Relaxed surfaces of Hf3ZrO8 (P-1)

Miller indices refer to the conventional cell with roughly a = 5.2 Å, b = 5.3 Å, c = 10.4 Å, alpha = 89.9°, beta = 89.9°, gamma = 80.2°. A slab's termination, or an adsorbate's site, needn't be the most stable one. Unless it was free, the lattice is the bulk crystal's, which may come from another functional.

A (11-2) slab (18 Hf, 48 O and 6 Zr atoms), relaxed in RPBE:
72
Lattice="6.8486 0 0 0.312 13.2773 0 0 0 23.9126" pbc="T T F"
O 6.814 4.67 7.491
O 3.572 11.302 7.488
O 1.741 2.245 8.044
O 3.813 5.538 7.966
O 0.532 12.181 7.957
O 5.326 8.916 8.054
Zr 1.705 4.551 8.402
Hf 5.326 11.186 8.444
O 4.878 0.038 8.515
O 1.607 6.693 8.478
O 5.486 2.464 8.569
O 2.217 9.103 8.569
Hf 0.055 0.856 8.685
Hf 3.631 7.488 8.678
Hf 5.417 4.539 8.942
Zr 2.181 11.189 8.89
Hf 3.538 1.582 8.97
Hf 0.271 8.226 8.965
O 2.054 0.124 9.494
O 5.639 6.758 9.478
O 3.405 3.573 9.678
O 6.966 10.224 9.683
O 0.497 4.353 10.005
O 4.096 11.01 10.017
O 6.687 0.657 10.688
O 3.405 7.286 10.673
O 3.811 1.319 11.066
O 0.557 7.961 11.052
O 5.158 4.806 11.273
O 1.888 11.463 11.307
Hf 1.795 0.385 11.596
Zr 5.38 7.036 11.591
O 1.628 2.449 11.827
Hf 3.606 3.436 11.838
O 5.205 9.087 11.813
Hf 0.35 10.075 11.834
Hf 0.283 4.014 12.075
O 2.261 5.002 12.085
Hf 3.851 10.653 12.078
O 5.845 11.64 12.1
Zr 5.357 0.415 12.322
Hf 2.094 7.065 12.316
O 5.58 2.645 12.64
O 2.313 9.265 12.605
O 6.927 6.131 12.847
O 3.644 12.767 12.86
O 0.484 0.164 13.24
O 4.051 6.794 13.224
O 3.392 3.098 13.907
O 6.954 9.718 13.896
O 0.484 3.877 14.234
O 4.084 10.503 14.23
O 5.099 0.692 14.435
O 1.835 7.326 14.419
Hf 0.351 5.869 14.942
Hf 3.93 12.502 14.947
Hf 5.32 2.911 14.97
Zr 2.02 9.539 15.023
Hf 3.834 6.595 15.227
Hf 0.57 13.24 15.234
O 5.251 4.987 15.344
O 1.984 11.625 15.343
O 2.282 0.758 15.435
O 5.86 7.412 15.397
Zr 2.184 2.9 15.511
Hf 5.723 9.542 15.469
O 0.076 1.912 15.946
O 2.148 5.205 15.869
O 5.723 11.812 15.859
O 3.669 8.546 15.955
O 3.923 2.78 16.421
O 0.629 9.426 16.425

A (11-2) slab with H added as an adsorbate (1 H, 18 Hf, 48 O and 6 Zr atoms, net moment 1 μB), relaxed in RPBE with the first 46 atoms held:
73
Lattice="6.8486 0 0 0.312 13.2773 0 0 0 23.9126" pbc="T T F"
O 6.814 4.67 6.241
O 3.572 11.302 6.238
O 3.813 5.538 6.716
O 0.532 12.181 6.707
O 1.741 2.245 6.794
O 5.326 8.916 6.804
Zr 1.705 4.551 7.152
O 1.607 6.693 7.228
Hf 5.326 11.186 7.194
O 4.878 0.038 7.265
O 5.486 2.464 7.319
O 2.217 9.103 7.319
Hf 0.055 0.856 7.435
Hf 3.631 7.488 7.428
Zr 2.181 11.189 7.64
Hf 3.538 1.582 7.72
Hf 5.417 4.539 7.692
Hf 0.271 8.226 7.715
O 2.054 0.124 8.244
O 5.639 6.758 8.228
O 3.405 3.573 8.428
O 6.966 10.224 8.433
O 0.497 4.353 8.755
O 4.096 11.01 8.767
O 6.687 0.657 9.438
O 3.405 7.286 9.423
O 3.811 1.319 9.816
O 0.557 7.961 9.802
O 5.158 4.806 10.023
O 1.888 11.463 10.057
Hf 1.795 0.385 10.346
Zr 5.38 7.036 10.341
O 1.628 2.449 10.577
Hf 3.606 3.436 10.588
O 5.205 9.087 10.563
Hf 0.35 10.075 10.584
Hf 0.283 4.014 10.825
O 2.261 5.002 10.835
Hf 3.851 10.653 10.828
O 5.845 11.64 10.85
Zr 5.357 0.415 11.072
Hf 2.094 7.065 11.066
O 5.58 2.645 11.39
O 2.313 9.265 11.355
O 6.927 6.131 11.597
O 3.644 12.767 11.61
O 0.482 0.151 11.985
O 4.048 6.788 11.976
O 6.946 9.718 12.642
O 3.437 3.156 12.694
O 0.432 3.888 13.004
O 4.091 10.502 12.985
O 1.816 7.363 13.145
O 5.087 0.698 13.171
Hf 5.346 2.954 13.606
Hf 0.348 5.911 13.707
Hf 3.93 12.505 13.696
Zr 2.02 9.538 13.765
Hf 3.802 6.59 13.979
Hf 0.557 13.211 13.974
O 1.976 11.614 14.058
Zr 1.991 2.82 14.242
O 5.245 4.981 14.171
O 5.861 7.422 14.156
Hf 5.723 9.536 14.215
O 2.28 0.726 14.252
O 2.149 5.293 14.589
O 5.731 11.825 14.606
O 0.045 1.901 14.664
O 3.659 8.539 14.707
O 4.008 2.656 15.245
O 0.627 9.434 15.173
H 4.149 3.151 16.062

A (11-2) slab with H added as an adsorbate (1 H, 18 Hf, 48 O and 6 Zr atoms, net moment 1 μB), relaxed in RPBE with the first 46 atoms held:
73
Lattice="6.8486 0 0 0.312 13.2773 0 0 0 23.9126" pbc="T T F"
O 6.814 4.67 6.241
O 3.572 11.302 6.238
O 3.813 5.538 6.716
O 0.532 12.181 6.707
O 1.741 2.245 6.794
O 5.326 8.916 6.804
Zr 1.705 4.551 7.152
O 1.607 6.693 7.228
Hf 5.326 11.186 7.194
O 4.878 0.038 7.265
O 5.486 2.464 7.319
O 2.217 9.103 7.319
Hf 0.055 0.856 7.435
Hf 3.631 7.488 7.428
Zr 2.181 11.189 7.64
Hf 3.538 1.582 7.72
Hf 5.417 4.539 7.692
Hf 0.271 8.226 7.715
O 2.054 0.124 8.244
O 5.639 6.758 8.228
O 3.405 3.573 8.428
O 6.966 10.224 8.433
O 0.497 4.353 8.755
O 4.096 11.01 8.767
O 6.687 0.657 9.438
O 3.405 7.286 9.423
O 3.811 1.319 9.816
O 0.557 7.961 9.802
O 5.158 4.806 10.023
O 1.888 11.463 10.057
Hf 1.795 0.385 10.346
Zr 5.38 7.036 10.341
O 1.628 2.449 10.577
Hf 3.606 3.436 10.588
O 5.205 9.087 10.563
Hf 0.35 10.075 10.584
Hf 0.283 4.014 10.825
O 2.261 5.002 10.835
Hf 3.851 10.653 10.828
O 5.845 11.64 10.85
Zr 5.357 0.415 11.072
Hf 2.094 7.065 11.066
O 5.58 2.645 11.39
O 2.313 9.265 11.355
O 6.927 6.131 11.597
O 3.644 12.767 11.61
O 0.497 0.21 11.974
O 4.046 6.795 11.978
O 6.943 9.682 12.648
O 3.383 3.082 12.657
O 0.508 3.874 12.96
O 4.224 10.55 13.009
O 5.126 0.661 13.181
O 1.792 7.274 13.167
Hf 5.325 2.888 13.697
Hf 0.332 5.827 13.677
Zr 1.911 9.551 13.814
Hf 3.931 12.503 13.759
Hf 0.365 0.07 13.972
O 5.221 4.93 13.999
Hf 3.764 6.509 13.958
O 1.96 11.642 14.017
O 2.335 0.766 14.22
Hf 5.581 9.316 14.179
Zr 2.207 2.947 14.281
O 5.813 7.283 14.264
O 2.138 5.161 14.642
O 3.593 8.452 14.626
O 0.151 1.996 14.689
O 5.867 12.311 14.96
O 3.956 2.776 15.171
O 0.518 9.432 15.175
H 5.914 11.661 15.688

A (11-2) slab (24 Hf, 64 O and 8 Zr atoms), relaxed in r2SCAN+rVV10:
96
Lattice="6.7184 0 0 0.2569 13.0587 0 0 0 26.9211" pbc="T T F"
O 6.627 4.516 7.496
O 3.429 11.032 7.494
O 3.684 5.37 7.943
O 0.436 11.903 7.933
O 1.66 2.153 8.039
O 5.149 8.71 8.063
Zr 1.668 4.412 8.362
O 1.519 6.535 8.406
Hf 5.183 10.942 8.404
O 5.008 13.049 8.444
O 5.371 2.367 8.643
Hf 0.03 0.784 8.66
Hf 3.519 7.308 8.661
O 2.145 8.892 8.657
Hf 3.441 1.483 8.95
Hf 5.269 4.421 8.938
Zr 2.06 10.958 8.904
Hf 0.213 8.014 8.954
O 5.48 6.569 9.443
O 1.986 0.052 9.455
O 3.287 3.465 9.644
O 6.766 10.003 9.651
O 0.48 4.285 9.982
O 3.993 10.841 9.995
O 6.514 0.509 10.62
O 3.263 7.027 10.615
O 3.722 1.223 11.004
O 0.509 7.751 11.003
O 5.022 4.632 11.218
O 1.793 11.177 11.242
Hf 1.739 0.289 11.558
Zr 5.229 6.823 11.562
O 1.562 2.334 11.713
O 5.048 8.871 11.694
Hf 3.509 3.271 11.767
Hf 0.285 9.802 11.769
Hf 0.259 3.899 11.968
Hf 3.743 10.433 11.973
O 2.202 4.807 12.079
O 5.692 11.333 12.097
Hf 2.001 6.823 12.249
Zr 5.232 0.297 12.251
O 5.474 2.498 12.547
O 2.246 9.011 12.529
O 6.758 5.918 12.756
O 3.513 12.455 12.762
O 0.441 0.163 13.125
O 3.912 6.684 13.119
O 3.324 2.878 13.802
O 6.796 9.399 13.796
O 0.478 3.645 14.165
O 3.98 10.166 14.159
O 4.991 0.551 14.392
O 1.762 7.064 14.374
Hf 5.236 2.739 14.672
Zr 2.005 9.266 14.671
O 5.034 4.756 14.842
O 1.801 11.288 14.824
Hf 3.75 12.188 14.948
Hf 0.26 5.664 14.953
O 2.188 0.692 15.227
Hf 3.728 6.291 15.154
O 5.674 7.228 15.208
Hf 0.49 12.819 15.152
Zr 2.008 2.74 15.359
Hf 5.497 9.273 15.363
O 2.215 4.931 15.703
O 5.7 11.444 15.679
O 6.727 1.812 15.919
O 3.515 8.339 15.917
O 3.974 2.535 16.306
O 0.723 9.053 16.301
O 6.757 5.278 16.939
O 3.5 11.781 16.926
O 3.95 6.098 17.277
O 0.728 12.618 17.271
O 1.756 2.993 17.478
O 5.25 9.511 17.466
Hf 0.305 1.549 17.967
Hf 1.967 5.141 17.983
Hf 3.796 8.079 17.971
Zr 5.434 11.663 18.017
O 5.092 0.671 18.264
Hf 3.717 2.254 18.26
O 1.866 7.195 18.278
Hf 0.488 8.778 18.261
O 5.717 3.027 18.515
O 2.486 9.572 18.477
Hf 2.311 11.679 18.517
Zr 5.569 5.15 18.559
O 2.088 0.852 18.858
O 5.577 7.409 18.882
O 3.553 4.193 18.978
O 0.339 10.718 18.988
O 0.609 5.046 19.425
O 4.064 11.589 19.427

A (1-12) slab (24 Hf, 64 O and 8 Zr atoms), relaxed in r2SCAN+rVV10:
96
Lattice="7.899 0 0 0.2342 12.3708 0 0 0 25.8995" pbc="T T F"
O 2.844 4.347 7.608
O 6.884 10.554 7.637
O 7.051 1.101 7.949
O 3.799 1.541 7.88
O 3.215 7.304 7.943
O 7.857 7.715 7.887
O 5.939 4.488 8.149
O 2.065 10.675 8.139
Zr 4.099 5.542 8.535
Hf 5.647 2.29 8.632
Hf 1.8 8.479 8.636
Hf 0.269 11.726 8.56
Hf 2.344 2.831 8.817
Hf 6.404 9.019 8.817
Hf 7.512 5.819 8.901
Zr 3.686 12.001 8.876
O 1.686 0.79 9.215
O 5.765 6.974 9.227
O 0.705 4.071 9.265
O 4.748 10.236 9.284
O 4 3.531 9.735
O 8.064 9.713 9.731
O 4.995 0.666 9.868
O 1.162 6.848 9.866
O 6.614 2.561 10.405
O 2.762 8.758 10.415
O 3.758 5.931 10.608
O 7.824 12.121 10.595
O 6.978 5.404 10.834
O 3.134 11.578 10.833
O 1.949 2.597 11.018
O 5.991 8.787 11.018
Zr 0.128 3.669 11.343
Hf 4.186 9.856 11.336
Hf 1.484 0.555 11.45
Hf 5.545 6.743 11.452
Hf 5.982 0.936 11.622
Hf 2.147 7.119 11.619
Hf 3.553 3.997 11.726
Zr 7.615 10.174 11.732
O 1.723 5.079 12.054
O 5.766 11.265 12.053
O 4.603 2.295 12.21
O 0.757 8.465 12.228
O 7.816 1.706 12.482
O 3.974 7.9 12.467
O 4.936 5.095 12.692
O 1.092 11.293 12.702
O 2.554 0.697 13.197
O 6.609 6.895 13.207
O 7.571 4.09 13.432
O 3.73 10.284 13.417
O 2.889 3.525 13.671
O 6.942 9.695 13.69
O 5.779 0.725 13.847
O 1.923 6.911 13.845
Zr 3.931 1.816 14.168
Hf 7.993 7.993 14.174
Hf 1.5 4.871 14.28
Hf 5.563 11.054 14.277
Hf 6 5.247 14.447
Hf 2.162 11.435 14.449
Hf 7.359 2.134 14.563
Zr 3.519 8.321 14.556
O 5.555 3.203 14.882
O 1.697 9.393 14.881
O 0.512 0.412 15.067
O 4.567 6.586 15.066
O 7.787 6.059 15.292
O 3.955 12.24 15.304
O 0.884 3.232 15.485
O 4.931 9.429 15.494
O 2.484 5.142 16.034
O 6.551 11.324 16.032
O 3.482 2.277 16.168
O 7.545 8.459 16.164
O 6.798 1.754 16.616
O 2.941 7.919 16.634
O 5.781 5.016 16.673
O 1.96 11.2 16.685
Hf 4.034 6.171 16.999
Zr 8.094 12.359 17.024
Hf 5.142 2.971 17.083
Hf 1.302 9.159 17.082
Hf 3.378 0.264 17.34
Hf 1.846 3.511 17.263
Hf 5.898 9.7 17.268
Zr 7.446 6.448 17.364
O 1.581 1.315 17.761
O 5.607 7.502 17.751
O 3.688 4.275 18.013
O 0.431 4.686 17.957
O 7.746 10.449 18.02
O 4.494 10.889 17.951
O 4.662 1.436 18.262
O 0.803 7.643 18.291

A (-112) slab (24 Hf, 64 O and 8 Zr atoms), relaxed in r2SCAN+rVV10:
96
Lattice="7.899 0 0 -0.2067 12.3737 0 0 0 25.8975" pbc="T T F"
O 4.893 5.651 7.607
O 0.826 11.836 7.622
O 1.975 2.299 7.884
O 5.846 8.497 7.878
O 5.246 2.746 7.953
O 1.205 8.907 7.955
O 0.064 5.512 8.147
O 3.904 11.668 8.133
Zr 3.845 1.541 8.607
Hf 6.163 4.485 8.575
Hf 7.686 7.731 8.632
Hf 2.093 10.653 8.565
Hf 0.531 0.974 8.81
Zr 4.367 7.162 8.786
Hf 1.635 4.185 8.905
Hf 5.481 10.378 8.896
O 7.773 3.036 9.215
O 3.733 9.231 9.234
O 2.725 5.922 9.275
O 6.565 12.126 9.268
O 2.184 0.278 9.736
O 6.044 6.464 9.732
O 3.166 3.154 9.878
O 7.031 9.339 9.866
O 4.802 1.26 10.408
O 0.756 7.434 10.402
O 5.767 4.083 10.598
O 1.736 10.268 10.596
O 1.091 4.622 10.836
O 4.951 10.799 10.838
O 0.119 1.199 11.012
O 3.97 7.395 11.02
Hf 6.208 0.144 11.339
Hf 2.16 6.333 11.342
Zr 7.569 3.258 11.458
Hf 3.523 9.445 11.45
Hf 4.161 2.872 11.62
Zr 0.112 9.065 11.625
Hf 5.564 6.014 11.724
Hf 1.518 12.2 11.724
O 3.732 4.925 12.043
O 7.585 11.126 12.056
O 2.775 1.519 12.219
O 6.634 7.692 12.227
O 5.989 2.093 12.484
O 1.962 8.282 12.485
O 6.924 4.899 12.71
O 2.889 11.079 12.688
O 0.743 3.118 13.21
O 4.608 9.298 13.188
O 1.671 5.914 13.413
O 5.543 12.104 13.414
O 1.065 0.304 13.679
O 4.898 6.504 13.671
O 3.947 3.071 13.842
O -0.099 9.271 13.855
Hf 2.115 1.996 14.173
Hf 5.968 8.183 14.174
Zr 3.521 5.131 14.272
Hf 7.371 11.324 14.278
Hf 0.11 4.752 14.447
Zr 3.962 10.938 14.439
Hf 5.53 1.679 14.558
Hf 1.473 7.864 14.556
O 3.72 0.624 14.886
O 7.562 6.801 14.878
O 6.581 3.397 15.06
O 2.541 9.575 15.061
O 1.897 3.928 15.301
O 5.765 10.114 15.299
O 6.936 0.563 15.489
O 2.877 6.763 15.496
O 4.501 4.857 16.031
O 0.467 11.042 16.019
O 1.655 1.545 16.161
O 5.488 7.733 16.166
O 4.966 2.071 16.63
O 0.908 8.275 16.623
O 7.799 4.966 16.664
O 3.759 11.16 16.683
Hf 6.051 3.818 17.001
Hf 1.997 10.012 16.993
Hf 3.308 0.849 17.088
Zr 7.165 7.034 17.112
Zr -0.005 0.281 17.291
Hf 1.54 3.544 17.333
Hf 3.846 6.465 17.265
Hf 5.369 9.712 17.322
O 7.627 2.528 17.764
O 3.569 8.684 17.751
O 2.428 5.29 17.942
O 6.286 11.45 17.945
O 5.686 5.699 18.019
O 1.658 11.897 18.014
O 2.807 2.36 18.276
O 6.638 8.545 18.291

A (111) slab (18 Hf, 48 O and 6 Zr atoms), relaxed in r2SCAN+rVV10 with the first 29 atoms held:
72
Lattice="6.7184 0 0 3.2274 11.1111 0 0 0 26.9036" pbc="T T F"
Hf 5.238 4.787 11.26
Zr 1.995 4.194 11.604
O 8.92 8.064 11.668
O 2.244 0.247 11.775
O 7.207 5.716 11.76
Hf 6.984 1.259 12.023
O 3.954 3.386 12.02
Hf 3.739 1.468 12.686
O 3.278 10.452 12.689
O 1.761 2.48 12.935
O 6.743 8.122 12.949
O 5.031 5.773 13.041
Zr 5.237 9.644 13.105
Hf 8.713 9.05 13.449
O 5.692 1.795 13.517
O 2.243 5.096 13.642
O 7.22 10.571 13.599
Hf 6.982 6.117 13.872
O 3.934 8.244 13.857
O 6.787 4.196 14.544
Hf 3.739 6.323 14.529
O 3.501 1.869 14.801
O 8.478 7.344 14.758
O 5.029 10.645 14.884
Hf 2.008 3.39 14.952
Zr 5.484 2.796 15.296
O 5.69 6.667 15.36
O 3.978 4.318 15.452
O 8.96 9.96 15.466
O 1.666 2.866 7.631
O 5.466 1.441 8.137
Hf 3.434 2.531 8.539
O 3.2 0.565 8.844
Hf 6.887 2.684 8.977
O 5.049 3.737 9.164
O 3.41 9.531 9.191
O 8.379 7.137 9.36
Zr 8.498 10.947 9.397
O 7.065 9.512 9.833
O 0.492 0.859 9.931
Hf 5.165 10.425 9.9
O 2.248 2.918 10.04
O 5.391 6.542 10.028
Hf 3.421 7.491 10.196
Hf 6.998 7.615 10.706
O 3.28 5.541 10.867
O 4.997 0.819 11.148
O 6.725 3.253 11.075
O 4.984 8.796 11.127
Hf 6.966 10.976 15.719
O 0.734 1.983 15.76
O 6.813 9.099 16.517
Hf 3.765 11.109 16.488
O 1.679 4.62 16.577
O 3.507 6.697 16.589
O 5.251 1.035 16.659
Zr 8.771 8.198 16.691
Hf 5.473 7.615 17.119
O 2.485 0.347 17.257
O 5.702 3.685 17.327
O 3.903 9.074 17.294
Hf 3.717 4.822 17.579
O 3.381 2.813 17.698
O 7.479 7.068 17.751
Hf 7.305 4.949 18.19
O 5.325 5.976 18.338
O 0.3 0.619 18.478
Hf 5.528 1.983 18.523
Zr 2.237 1.682 18.791
O 2.404 5.134 19.006
O 7.288 3.04 19.196
O 4.012 1.371 19.7

A (11-2) slab (36 Hf, 96 O and 12 Zr atoms), relaxed in r2SCAN+rVV10 with the first 48 atoms held:
144
Lattice="6.7184 0 0 0.2569 13.0587 0 0 0 33.2034" pbc="T T F"
O 3.3 2.805 13.789
O 6.769 9.327 13.782
O 0.491 3.64 14.166
O 3.992 10.163 14.163
O 4.993 0.531 14.391
O 1.762 7.045 14.374
Hf 5.24 2.724 14.688
Zr 2.01 9.252 14.688
O 5.033 4.756 14.795
O 1.801 11.291 14.782
Hf 0.266 5.644 14.944
Hf 3.754 12.17 14.944
Hf 3.741 6.309 15.118
Hf 0.51 12.842 15.118
O 2.206 0.662 15.281
O 5.692 7.197 15.267
Zr 1.997 2.701 15.374
Hf 5.486 9.229 15.374
O 2.245 4.908 15.689
O 5.733 11.422 15.671
O 6.733 1.79 15.899
O 3.516 8.313 15.896
O 3.957 2.626 16.28
O 0.707 9.148 16.274
O 6.789 5.195 16.93
O 3.539 11.718 16.923
O 3.98 6.03 17.307
O 0.763 12.553 17.305
O 1.763 2.921 17.533
O 5.251 9.436 17.515
Hf 2.01 5.115 17.829
Zr 5.499 11.643 17.829
O 5.033 0.623 17.923
O 1.803 7.147 17.937
Hf 0.268 1.502 18.086
Hf 3.755 8.034 18.085
Hf 3.742 2.174 18.259
Hf 0.512 8.7 18.259
O 5.695 3.053 18.422
O 2.463 9.587 18.408
Zr 5.486 5.091 18.515
Hf 2.256 11.62 18.515
O 2.246 0.754 18.812
O 5.734 7.298 18.83
O 3.503 4.181 19.04
O 0.286 10.704 19.037
O 0.727 5.016 19.421
O 4.196 11.539 19.415
O 6.626 4.522 7.506
O 3.428 11.038 7.505
O 3.685 5.383 7.949
O 0.436 11.917 7.939
O 1.659 2.171 8.045
O 5.148 8.728 8.069
O 4.75 0.014 8.424
Zr 1.668 4.432 8.371
O 1.519 6.56 8.385
Hf 5.183 10.962 8.413
Hf 0.032 0.799 8.662
O 5.379 2.383 8.673
Hf 3.521 7.324 8.663
O 2.153 8.907 8.689
Hf 5.269 4.438 8.948
Zr 2.059 10.975 8.916
Hf 3.443 1.501 8.95
Hf 0.215 8.032 8.954
O 5.482 6.586 9.441
O 1.987 0.068 9.453
O 3.288 3.48 9.65
O 6.766 10.019 9.656
O 0.486 4.333 9.996
O 4.001 10.887 10.01
O 6.511 0.494 10.621
O 3.261 7.014 10.615
O 3.722 1.228 11.003
O 0.509 7.756 11.001
O 5.02 4.642 11.228
O 1.792 11.187 11.25
Hf 1.746 0.298 11.55
Zr 5.236 6.832 11.553
O 1.554 2.346 11.677
O 5.041 8.883 11.66
Hf 3.506 3.277 11.78
Hf 0.282 9.808 11.782
Hf 0.257 3.902 11.976
Hf 3.741 10.437 11.981
O 2.21 4.814 12.118
O 5.7 11.339 12.135
Zr 5.225 0.307 12.246
Hf 1.995 6.835 12.245
O 5.475 2.501 12.547
O 2.245 9.016 12.53
O 6.756 5.929 12.756
O 3.512 12.465 12.762
O 0.453 0.204 13.128
O 3.923 6.727 13.122
O 0.068 1.081 20.075
O 3.573 7.617 20.081
O 3.984 1.879 20.441
O 0.739 8.415 20.447
O 5.251 5.328 20.673
O 2.021 11.842 20.657
Zr 2.014 0.978 20.957
Hf 5.5 7.509 20.958
O 1.796 3.005 21.068
O 5.286 9.53 21.086
Hf 3.755 3.907 21.223
Hf 0.521 10.442 21.228
Hf 0.496 4.536 21.422
Hf 3.99 11.066 21.423
O 2.455 5.461 21.544
O 5.941 11.997 21.527
Hf 5.492 0.987 21.653
Zr 2.26 7.511 21.651
O 5.704 3.157 21.953
O 2.475 9.702 21.975
O 3.517 0.057 22.2
O 0.268 6.588 22.203
O 0.728 0.791 22.583
O 4.235 7.33 22.589
O 3.495 3.457 23.193
O 0.291 10.011 23.207
O 0.73 4.325 23.547
O 4.208 10.863 23.553
O 5.252 1.217 23.751
O 2.014 7.758 23.763
Hf 0.562 6.312 24.249
Zr 5.437 3.369 24.288
Hf 2.227 9.906 24.255
Hf 4.053 12.843 24.253
Hf 0.489 0.486 24.541
O 5.343 5.436 24.515
Hf 3.975 7.02 24.54
O 2.117 11.961 24.53
O 2.489 1.271 24.78
Hf 2.313 3.382 24.791
O 5.977 7.784 24.818
Zr 5.828 9.912 24.832
O 2.347 5.616 25.134
O 5.837 12.172 25.158
O 0.342 2.427 25.264
O 3.811 8.961 25.254
O 4.068 3.306 25.698
O 0.87 9.822 25.698
